Relaxed structures: Pnma Sb2S3(100) on Fm-3m BaF2(111)

2 cells of Sb2S3(100) on 5 of BaF2(111), with [010] along [1-21]; the film is strained by −1.8% and −3.0% in the plane and +2.2% along its normal. The learned potential PET-MAD placed the film on the substrate, for up to three pairs of terminations. DFT then relaxed up to 6 Å on each side of the interface, with the rest of the substrate held and the rest of the film rigid, and the same atoms of each slab alone.

The strained slab of Pnma Sb2S3(100) alone (48 S and 32 Sb atoms), relaxed in r2SCAN+rVV10:
80
Lattice="0 7.5386 0 -10.881 -3.7693 0 0 0 35.84" pbc="T T F"
S -0.929 3.06 6.665
S -0.929 6.829 6.665
Sb -2.572 1.176 7.422
Sb -2.572 4.945 7.422
S -8.936 -2.596 7.464
S -8.936 1.174 7.464
Sb -10.116 -0.711 8.641
Sb -10.116 3.058 8.641
S -4.379 -0.711 8.666
S -4.379 3.058 8.666
Sb -6.516 1.177 9.515
Sb -6.516 4.946 9.515
S -1.614 1.174 9.67
S -1.614 4.943 9.67
S -7.869 -0.709 10.581
S -7.869 3.06 10.581
Sb -3.315 -0.712 10.89
Sb -3.315 3.058 10.89
S -5.094 1.173 11.586
S -5.094 4.943 11.586
S -10.534 -0.7 12.583
S -10.534 3.07 12.583
Sb -8.802 -2.564 13.26
Sb -8.802 1.206 13.26
S -2.38 1.177 13.533
S -2.38 4.947 13.533
S -7.062 -0.696 14.455
S -7.062 3.073 14.455
Sb -1.11 3.065 14.676
Sb -1.11 6.834 14.676
Sb -4.857 1.208 15.298
Sb -4.857 4.977 15.298
S -9.811 -2.581 15.528
S -9.811 1.188 15.528
S -3.6 -0.674 16.45
S -3.6 3.095 16.45
Sb -8.06 -0.711 16.731
Sb -8.06 3.059 16.731
S -6.324 1.194 17.388
S -6.324 4.963 17.388
S -0.883 3.086 18.439
S -0.883 6.855 18.439
Sb -2.62 1.182 19.099
Sb -2.62 4.951 19.099
S -9.026 -2.571 19.377
S -9.026 1.199 19.377
S -4.364 -0.693 20.308
S -4.364 3.077 20.308
Sb -10.293 -0.684 20.521
Sb -10.293 3.085 20.521
Sb -6.569 1.185 21.162
Sb -6.569 4.954 21.162
S -1.614 1.184 21.37
S -1.614 4.953 21.37
S -7.826 -0.705 22.315
S -7.826 3.065 22.315
Sb -3.363 -0.686 22.579
Sb -3.363 3.083 22.579
S -5.096 1.185 23.248
S -5.096 4.954 23.248
S -10.558 -0.71 24.251
S -10.558 3.06 24.251
Sb -8.784 -2.592 24.958
Sb -8.784 1.178 24.958
S -2.444 1.173 25.278
S -2.444 4.942 25.278
S -7.093 -0.711 26.151
S -7.093 3.058 26.151
Sb -1.07 3.06 26.343
Sb -1.07 6.829 26.343
S -9.864 -2.597 27.18
S -9.864 1.172 27.18
Sb -4.677 1.179 27.158
Sb -4.677 4.948 27.158
Sb -8.027 -0.706 28.416
S -3.536 -0.708 28.368
Sb -8.027 3.063 28.416
S -3.536 3.061 28.368
S -6.394 1.177 29.153
S -6.394 4.946 29.153
